Relaxed structures: Fd-3m MgCu2(110) on Pm-3m BaSnO3(100)

3 cells of MgCu2(110) on 6 of BaSnO3(100), with [1-1-2] along [010]; the film is strained by +2.9% and −3.0% in the plane and +0.5% along its normal. The learned potential PET-MAD placed the film on the substrate, for up to three pairs of terminations. DFT then relaxed up to 6 Å on each side of the interface, with the rest of the substrate held and the rest of the film rigid, and the same atoms of each slab alone.

The strained slab of Fd-3m MgCu2(110) alone (60 Cu and 30 Mg atoms), relaxed in r2SCAN+rVV10:
90
Lattice="8.2465 0 0 0 12.3698 0 0 0 25.6" pbc="T T F"
Cu 0.373 0.369 6.852
Cu 3.122 4.493 6.852
Cu 5.871 8.617 6.852
Cu 6.434 0.394 7.944
Mg 2.31 1.992 7.911
Mg 5.162 2.957 7.908
Cu 0.936 4.517 7.944
Mg 5.059 6.115 7.911
Mg 7.911 7.08 7.908
Cu 3.685 8.641 7.944
Mg 7.808 10.238 7.911
Mg 2.414 11.204 7.908
Cu 7.84 2.455 8.031
Cu 2.343 6.579 8.032
Cu 5.092 10.702 8.032
Cu 4.351 0.435 9.039
Cu 7.099 4.558 9.039
Cu 1.602 8.682 9.04
Cu 0.28 0.371 9.151
Cu 3.029 4.494 9.151
Cu 5.778 8.617 9.151
Cu 2.345 0.39 10.377
Mg 6.445 1.936 10.388
Cu 3.722 2.447 10.372
Mg 0.969 2.986 10.396
Cu 5.094 4.513 10.377
Mg 0.948 6.059 10.388
Cu 6.471 6.571 10.372
Mg 3.718 7.109 10.396
Cu 7.843 8.637 10.377
Mg 3.696 10.182 10.388
Cu 0.973 10.694 10.372
Mg 6.467 11.232 10.396
Cu 0.274 0.391 11.572
Cu 4.414 0.387 11.557
Cu 3.022 4.514 11.572
Cu 7.163 4.51 11.557
Cu 1.665 8.633 11.557
Cu 5.771 8.638 11.572
Cu 6.465 0.39 12.805
Mg 2.332 1.925 12.804
Cu 7.837 2.453 12.804
Mg 5.096 2.981 12.804
Cu 0.967 4.514 12.805
Mg 5.081 6.048 12.804
Cu 2.339 6.577 12.804
Mg 7.845 7.104 12.804
Cu 3.716 8.637 12.805
Mg 7.83 10.171 12.804
Cu 5.088 10.7 12.804
Mg 2.347 11.228 12.804
Cu 0.292 0.384 14.005
Cu 4.405 0.387 14.039
Cu 3.041 4.507 14.005
Cu 7.154 4.51 14.039
Cu 1.657 8.633 14.039
Cu 5.79 8.63 14.005
Cu 2.35 0.392 15.244
Mg 6.45 1.92 15.216
Cu 3.72 2.443 15.233
Mg 0.958 2.995 15.203
Cu 5.099 4.515 15.244
Mg 0.952 6.043 15.216
Cu 6.469 6.566 15.233
Mg 3.707 7.118 15.203
Cu 7.848 8.639 15.244
Mg 3.701 10.166 15.216
Cu 0.972 10.69 15.233
Mg 6.456 11.241 15.203
Cu 0.267 0.372 16.419
Cu 3.016 4.495 16.419
Cu 5.765 8.618 16.419
Cu 4.367 0.43 16.554
Cu 7.115 4.554 16.554
Cu 1.618 8.677 16.554
Cu 7.843 2.441 17.564
Cu 2.345 6.564 17.564
Cu 5.094 10.687 17.564
Cu 6.444 0.394 17.654
Mg 2.299 1.991 17.684
Mg 5.161 2.972 17.667
Cu 0.946 4.517 17.654
Mg 5.048 6.114 17.684
Mg 7.91 7.096 17.667
Cu 3.695 8.64 17.654
Mg 7.797 10.237 17.684
Mg 2.412 11.219 17.667
Cu 0.386 0.349 18.736
Cu 3.135 4.473 18.736
Cu 5.884 8.596 18.736
